Relaxed crystal structures

HfB4O8 (C2/c), relaxed in HSE06:
{"group": "C2/c", "cell": {"a": 15.212, "b": 4.282, "c": 6.967, "beta": 112.44}, "sites": [["Hf", "4e", 0, 0.0611, 0.25], ["B", "8f", 0.307, 0.3098, 0.299], ["B", "8f", 0.3635, 0.8253, 0.4939], ["O", "8f", 0.2832, 0.6526, 0.3272], ["O", "8f", 0.3507, 0.1568, 0.4947], ["O", "8f", 0.3729, 0.6938, 0.6935], ["O", "8f", 0.4509, 0.7289, 0.4796]]}

HfB4O8 (C2/c), relaxed in r2SCAN:
{"group": "C2/c", "cell": {"a": 15.218, "b": 4.287, "c": 6.961, "beta": 112.4}, "sites": [["Hf", "4e", 0, 0.0622, 0.25], ["B", "8f", 0.3071, 0.311, 0.2999], ["B", "8f", 0.3638, 0.8272, 0.4951], ["O", "8f", 0.2832, 0.6542, 0.3275], ["O", "8f", 0.3506, 0.1586, 0.4967], ["O", "8f", 0.3733, 0.694, 0.6949], ["O", "8f", 0.4511, 0.7309, 0.4795]]}

SiB4O8 (I-4), relaxed in HSE06:
{"group": "I-4", "cell": {"a": 7.51, "c": 8.482}, "sites": [["Si", "2a", 0, 0, 0], ["B", "8g", 0.2827, 0.0614, 0.2009], ["O", "8g", 0.1445, 0.1059, 0.106], ["O", "8g", 0.3889, 0.1961, 0.2531]]}

Rh4GeO8 (F-43m), relaxed in HSE06:
{"group": "F-43m", "cell": {"a": 8.439}, "sites": [["Ge", "4a", 0, 0, 0], ["Rh", "16e", 0.6216, 0.6216, 0.6216], ["O", "16e", 0.8764, 0.8764, 0.8764], ["O", "16e", 0.39, 0.39, 0.39]]}

ZnRh4O8 (Imm2), relaxed in HSE06:
{"group": "Imm2", "cell": {"a": 5.787, "b": 6.016, "c": 8.771}, "sites": [["Zn", "2a", 0, 0, 0], ["Rh", "4c", 0.2352, 0, 0.6177], ["Rh", "4d", 0, 0.25, 0.367], ["O", "4c", 0.2119, 0, 0.3932], ["O", "4d", 0, 0.2351, 0.5923], ["O", "4c", 0.2636, 0, 0.8517], ["O", "4d", 0, 0.2736, 0.1327]]}

ZnRh4O8 (F-43m), no spin, relaxed in HSE06:
{"group": "F-43m", "cell": {"a": 8.533}, "sites": [["Zn", "4a", 0, 0, 0], ["Rh", "16e", 0.3761, 0.3761, 0.3761], ["O", "16e", 0.1361, 0.1361, 0.1361], ["O", "16e", 0.6036, 0.6036, 0.6036]]}

UB4O8 (C2/c), relaxed in HSE06:
{"group": "C2/c", "cell": {"a": 15.863, "b": 4.22, "c": 7.268, "beta": 114.27}, "sites": [["U", "4e", 0, 0.1539, 0.25], ["B", "8f", 0.3049, 0.3032, 0.2945], ["B", "8f", 0.3599, 0.8122, 0.503], ["O", "8f", 0.2837, 0.6448, 0.3303], ["O", "8f", 0.3463, 0.1499, 0.4877], ["O", "8f", 0.3676, 0.6947, 0.6966], ["O", "8f", 0.4483, 0.7284, 0.5034]]}

Al4GeO8 (F-43m), relaxed in r2SCAN:
{"group": "F-43m", "cell": {"a": 7.925}, "sites": [["Ge", "4a", 0, 0, 0], ["Al", "16e", 0.6159, 0.6159, 0.6159], ["O", "16e", 0.8676, 0.8676, 0.8676], ["O", "16e", 0.3863, 0.3863, 0.3863]]}

ThB4O8 (Pnma), relaxed in HSE06:
{"group": "Pnma", "cell": {"a": 7.693, "b": 7.416, "c": 8.33}, "sites": [["Th", "4c", 0.3825, 0.25, 0.0934], ["B", "8d", 0.272, 0.4338, 0.4152], ["B", "8d", 0.0649, 0.9233, 0.1908], ["O", "8d", 0.2065, 0.9841, 0.0815], ["O", "8d", 0.1295, 0.9434, 0.361], ["O", "8d", 0.4264, 0.0612, 0.3204], ["O", "4c", 0.4997, 0.25, 0.6578], ["O", "4c", 0.1952, 0.25, 0.3889]]}

ThB4O8 (C2/m), relaxed in HSE06:
{"group": "C2/m", "cell": {"a": 7.554, "b": 11.132, "c": 6.21, "beta": 114.8}, "sites": [["Th", "4i", 0.2824, 0, 0.1222], ["B", "8j", 0.0111, 0.1848, 0.2338], ["B", "8j", 0.7075, 0.1213, 0.3496], ["O", "4g", 0, 0.1338, 0], ["O", "4i", 0.6195, 0, 0.2792], ["O", "8j", 0.8267, 0.1362, 0.2198], ["O", "8j", 0.023, 0.3113, 0.2544], ["O", "8j", 0.1899, 0.1245, 0.3957]]}
